Relaxed structures: Cmcm AgCuS(100) on R-3m KNdTe2(0001)

2 cells of AgCuS(100) on 6 of KNdTe2(0001), with [001] along [1-100]; the film is strained by +2.6% and −1.9% in the plane and −1.1% along its normal. The learned potential PET-MAD placed the film on the substrate, for up to three pairs of terminations. DFT then relaxed up to 6 Å on each side of the interface, with the rest of the substrate held and the rest of the film rigid, and the same atoms of each slab alone.

The interface (48 Ag, 48 Cu, 18 K, 18 Nd, 48 S and 36 Te atoms), relaxed in r2SCAN+rVV10:
216
Lattice="-6.8934 -3.9799 0 6.8934 -11.9398 0 0 0 60.48" pbc="T T F"
K 2.275 -11.956 6.655
K -0.023 -7.976 6.655
K -2.321 -3.996 6.655
Te -0.024 -13.282 8.605
Te -2.321 -9.302 8.605
Te 2.321 -9.275 8.582
Te -4.619 -5.322 8.605
Te 0.023 -5.295 8.582
Te -2.275 -1.315 8.582
Nd -0.019 -10.626 10.418
Nd 4.612 -10.608 10.414
Nd -2.317 -6.646 10.418
Nd 2.315 -6.628 10.414
Nd -4.615 -2.666 10.418
Nd 0.017 -2.648 10.414
Te 2.298 -11.94 12.229
Te 0 -7.96 12.229
Te 4.596 -7.96 12.229
Te -2.298 -3.98 12.229
Te 2.298 -3.98 12.229
Te 0 0 12.229
K 0 -13.266 14.515
K -2.298 -9.287 14.515
K 2.298 -9.287 14.515
K -4.596 -5.307 14.515
K 0 -5.307 14.515
K -2.298 -1.327 14.515
Te 0 -10.613 16.801
Te 4.596 -10.613 16.801
Te -2.298 -6.633 16.801
Te 2.298 -6.633 16.801
Te -4.596 -2.653 16.801
Te 0 -2.653 16.801
Nd 2.298 -11.94 18.572
Nd 0 -7.96 18.572
Nd 4.596 -7.96 18.572
Nd -2.298 -3.98 18.572
Nd 2.298 -3.98 18.572
Nd 0 0 18.572
Te 0 -13.266 20.344
Te -2.298 -9.287 20.344
Te 2.298 -9.287 20.344
Te -4.596 -5.307 20.344
Te 0 -5.307 20.344
Te -2.298 -1.327 20.344
K 0 -10.613 22.63
K 4.596 -10.613 22.63
K -2.298 -6.633 22.63
K 2.298 -6.633 22.63
K -4.596 -2.653 22.63
K 0 -2.653 22.63
Te 2.298 -11.94 24.916
Te 0 -7.96 24.916
Te 4.596 -7.96 24.916
Te -2.298 -3.98 24.916
Te 2.298 -3.98 24.916
Te 0 0 24.916
Nd 0.026 -13.311 26.724
Nd 4.596 -13.245 26.714
Nd -2.273 -9.271 26.67
Nd 2.352 -9.319 26.709
Nd -4.621 -5.295 26.666
Nd -0.023 -5.26 26.684
Te -2.325 -6.58 28.373
Te 0.005 -10.652 28.527
Te 4.657 -10.577 28.457
Te 2.331 -6.634 28.479
Te -4.532 -2.751 28.465
Te -0.032 -2.578 28.52
K 2.649 -12.188 30.501
K -4.583 -7.825 30.498
K -0.16 -7.633 30.538
Ag 3.045 -7.331 31.213
Ag -0.172 -10.635 31.37
S 0.492 -15.499 31.625
Ag -0.491 -1.796 31.593
S -1.579 -3.987 31.68
Ag -3.976 -3.712 31.761
S -2.35 -9.499 31.914
S 2.117 -9.519 31.886
Cu -0.693 -14.027 32.675
Cu -0.921 -5.606 32.96
Cu 3.643 -10.4 33.355
Cu -2.446 -7.756 33.443
S 3.003 -12.631 33.578
S -4.694 -7.231 33.571
Cu -5.943 -3.847 33.736
Ag 1.67 -5.744 33.769
Cu -1.67 -3.299 33.757
Ag 0.581 -11.922 33.869
Cu -2.579 -10.483 33.861
Cu 1.259 -9.196 33.867
S -1.826 -12.702 33.953
S -0.26 -7.381 33.993
Ag 5.342 -12.198 34.338
Ag -3.213 -5.376 34.438
Ag 0.368 -2.156 35.089
Ag -3.927 -2.782 35.187
Cu -0.884 -13.637 35.765
Cu 2.968 -12.089 35.768
Ag -0.689 -9.959 35.811
Ag 2.651 -7.766 35.801
Cu -4.302 -7.505 35.779
Cu -0.657 -6.024 35.751
S 0.548 -15.412 35.87
S 1.754 -10.072 35.877
S -3.139 -9.564 35.857
S -1.455 -3.888 35.876
Ag 1 -12.798 37.749
S -1.436 -12.545 37.749
Ag 4.45 -10.813 37.748
Cu -2.586 -10.564 37.748
Cu 1.144 -9.064 37.75
Ag -2.447 -6.828 37.749
S -4.882 -6.575 37.749
Ag 1.003 -4.843 37.748
Cu -6.033 -4.594 37.748
Cu -2.303 -3.094 37.75
S 3.434 -13.059 37.75
S -0.013 -7.09 37.75
S 0.288 -15.53 39.694
Cu -0.863 -13.549 39.694
Cu 2.867 -12.049 39.695
S 1.711 -10.075 39.695
Ag -0.723 -9.813 39.694
S -3.159 -9.56 39.694
Ag 2.726 -7.828 39.693
Cu -4.31 -7.579 39.694
Cu -0.58 -6.079 39.695
S -1.736 -4.105 39.695
Ag -4.17 -3.843 39.694
Ag -0.72 -1.858 39.693
S 3.434 -13.059 41.641
Ag 1 -12.798 41.639
S -1.436 -12.545 41.639
Ag 4.45 -10.813 41.639
Cu -2.586 -10.564 41.639
Cu 1.144 -9.064 41.64
S -0.013 -7.09 41.641
Ag -2.447 -6.828 41.639
S -4.882 -6.575 41.639
Ag 1.003 -4.843 41.639
Cu -6.033 -4.594 41.639
Cu -2.303 -3.094 41.64
S 0.288 -15.53 43.585
Cu -0.863 -13.549 43.584
Cu 2.867 -12.049 43.586
S 1.711 -10.075 43.586
Ag -0.723 -9.813 43.585
S -3.159 -9.56 43.585
Ag 2.726 -7.828 43.584
Cu -4.31 -7.579 43.584
Cu -0.58 -6.079 43.586
S -1.736 -4.105 43.586
Ag -4.17 -3.843 43.585
Ag -0.72 -1.858 43.584
S 3.434 -13.059 45.531
Ag 1 -12.798 45.53
S -1.436 -12.545 45.53
Ag 4.45 -10.813 45.529
Cu -2.586 -10.564 45.53
Cu 1.144 -9.064 45.531
S -0.013 -7.09 45.531
Ag -2.447 -6.828 45.53
S -4.882 -6.575 45.53
Ag 1.003 -4.843 45.529
Cu -6.033 -4.594 45.53
Cu -2.303 -3.094 45.531
S 0.288 -15.53 47.475
Cu -0.863 -13.549 47.475
Cu 2.867 -12.049 47.476
S 1.711 -10.075 47.477
Ag -0.723 -9.813 47.475
S -3.159 -9.56 47.475
Ag 2.726 -7.828 47.474
Cu -4.31 -7.579 47.475
Cu -0.58 -6.079 47.476
S -1.736 -4.105 47.477
Ag -4.17 -3.843 47.475
Ag -0.72 -1.858 47.474
S 3.625 -12.963 49.343
S -1.279 -12.436 49.341
S 0.178 -6.993 49.343
S -4.726 -6.466 49.341
Cu -2.621 -10.549 49.43
Cu 1.14 -9.105 49.429
Cu -6.068 -4.579 49.43
Cu -2.307 -3.135 49.429
Ag 1.161 -12.758 49.745
Ag 4.574 -10.694 49.742
Ag -2.285 -6.788 49.745
Ag 1.127 -4.724 49.742
Ag -1.025 -9.128 51.137
Ag 3.165 -8.431 51.129
Ag -4.472 -3.158 51.137
Ag -0.281 -2.462 51.129
S 0.041 -15.72 51.399
S 1.429 -10.171 51.407
S -3.405 -9.751 51.399
S -2.017 -4.201 51.407
Cu -1.009 -12.845 51.484
Cu 3.401 -12.522 51.484
Cu -4.456 -6.876 51.484
Cu -0.046 -6.552 51.484
Cu -2.238 -10.983 52.73
Cu 0.96 -8.535 52.733
Cu -5.685 -5.013 52.73
Cu -2.486 -2.565 52.733
Ag 1.191 -12.707 53.025
Ag 4.615 -10.679 53.041
Ag -2.256 -6.737 53.025
Ag 1.168 -4.709 53.041
S 3.546 -12.774 53.688
S -1.158 -12.583 53.686
S 0.1 -6.805 53.688
S -4.605 -6.614 53.686

The strained slab of Cmcm AgCuS(100) alone (48 Ag, 48 Cu and 48 S atoms), relaxed in r2SCAN+rVV10:
144
Lattice="-6.8934 -3.9799 0 6.8934 -11.9398 0 0 0 35.84" pbc="T T F"
S 0.699 -15.475 6.936
S -1.446 -3.8 6.938
S 2 -9.761 7.005
S -2.738 -9.513 7.004
Ag -0.394 -10.036 7.128
Ag 2.722 -7.47 7.125
Ag -3.799 -3.439 7.513
Ag -0.162 -1.775 7.512
Cu -0.636 -14.091 7.948
Cu -0.91 -5.648 7.947
Cu 3.64 -10.449 8.486
Cu -2.512 -7.748 8.485
S 3.073 -12.684 8.847
S -4.731 -7.12 8.846
Cu -2.543 -10.417 9.049
S -1.825 -12.73 9.138
Ag 0.64 -11.969 9.084
Cu 1.313 -9.139 9.05
S -0.327 -7.357 9.138
Ag 1.571 -5.609 9.078
Cu -5.926 -3.798 9.092
Cu -1.537 -3.438 9.094
Ag 5.326 -12.112 9.752
Ag -3.105 -5.46 9.756
Ag -3.855 -2.815 10.524
Ag 0.353 -2.138 10.527
Cu -0.9 -13.57 10.998
Cu 2.916 -12.095 11.027
Ag -0.618 -10.07 11.039
Cu -4.298 -7.558 11.024
Ag 2.578 -7.649 11.042
Cu -0.587 -6.141 11.001
S 1.82 -10.002 11.091
S -3.037 -9.554 11.09
S 0.524 -15.373 11.189
S -1.433 -4.006 11.192
S 3.437 -13.088 13.009
Ag 1.002 -12.827 13.008
S -1.433 -12.574 13.008
Ag 4.452 -10.842 13.007
Cu -2.584 -10.592 13.008
Cu 1.146 -9.093 13.009
S -0.01 -7.119 13.009
Ag -2.444 -6.857 13.008
S -4.88 -6.604 13.008
Ag 1.006 -4.872 13.007
Cu -6.03 -4.623 13.008
Cu -2.301 -3.123 13.009
S 0.29 -15.559 14.953
Cu -0.86 -13.577 14.953
Cu 2.869 -12.078 14.954
S 1.713 -10.104 14.955
Ag -0.721 -9.842 14.953
S -3.156 -9.589 14.953
Ag 2.729 -7.857 14.953
Cu -4.307 -7.607 14.953
Cu -0.577 -6.108 14.954
S -1.733 -4.134 14.955
Ag -4.168 -3.872 14.953
Ag -0.718 -1.887 14.953
S 3.437 -13.088 16.9
Ag 1.002 -12.827 16.899
S -1.433 -12.574 16.898
Ag 4.452 -10.842 16.898
Cu -2.584 -10.592 16.898
Cu 1.146 -9.093 16.899
S -0.01 -7.119 16.9
Ag -2.444 -6.857 16.899
S -4.88 -6.604 16.898
Ag 1.006 -4.872 16.898
Cu -6.03 -4.623 16.898
Cu -2.301 -3.123 16.899
S 0.29 -15.559 18.844
Cu -0.86 -13.577 18.843
Cu 2.869 -12.078 18.845
S 1.713 -10.104 18.845
Ag -0.721 -9.842 18.844
S -3.156 -9.589 18.844
Ag 2.729 -7.857 18.843
Cu -4.307 -7.607 18.843
Cu -0.577 -6.108 18.845
S -1.733 -4.134 18.845
Ag -4.168 -3.872 18.844
Ag -0.718 -1.887 18.843
S 3.437 -13.088 20.79
Ag 1.002 -12.827 20.789
S -1.433 -12.574 20.789
Ag 4.452 -10.842 20.788
Cu -2.584 -10.592 20.789
Cu 1.146 -9.093 20.79
S -0.01 -7.119 20.79
Ag -2.444 -6.857 20.789
S -4.88 -6.604 20.789
Ag 1.006 -4.872 20.788
Cu -6.03 -4.623 20.789
Cu -2.301 -3.123 20.79
S 0.29 -15.559 22.734
Cu -0.86 -13.577 22.734
Cu 2.869 -12.078 22.735
S 1.713 -10.104 22.736
Ag -0.721 -9.842 22.734
S -3.156 -9.589 22.734
Ag 2.729 -7.857 22.734
Cu -4.307 -7.607 22.734
Cu -0.577 -6.108 22.735
S -1.733 -4.134 22.736
Ag -4.168 -3.872 22.734
Ag -0.718 -1.887 22.734
S 3.628 -12.992 24.602
S -1.276 -12.465 24.6
S 0.181 -7.022 24.602
S -4.723 -6.495 24.6
Cu -2.619 -10.578 24.689
Cu 1.142 -9.134 24.688
Cu -6.066 -4.608 24.689
Cu -2.304 -3.164 24.688
Ag 1.164 -12.787 25.005
Ag 4.576 -10.723 25.001
Ag -2.283 -6.817 25.005
Ag 1.129 -4.753 25.001
Ag -1.023 -9.157 26.396
Ag 3.168 -8.46 26.388
Ag -4.47 -3.187 26.396
Ag -0.279 -2.49 26.388
S 0.044 -15.749 26.658
Cu -1.007 -12.874 26.743
Cu 3.403 -12.551 26.744
S 1.432 -10.2 26.667
S -3.403 -9.779 26.658
Cu -4.454 -6.904 26.743
Cu -0.043 -6.581 26.744
S -2.015 -4.23 26.667
Cu -2.235 -11.012 27.989
Cu 0.963 -8.564 27.992
Cu -5.682 -5.042 27.989
Cu -2.484 -2.594 27.992
Ag 1.194 -12.736 28.285
Ag 4.618 -10.708 28.3
Ag -2.253 -6.766 28.285
Ag 1.171 -4.738 28.3
S 3.549 -12.803 28.947
S -1.156 -12.612 28.945
S 0.102 -6.834 28.947
S -4.602 -6.642 28.945
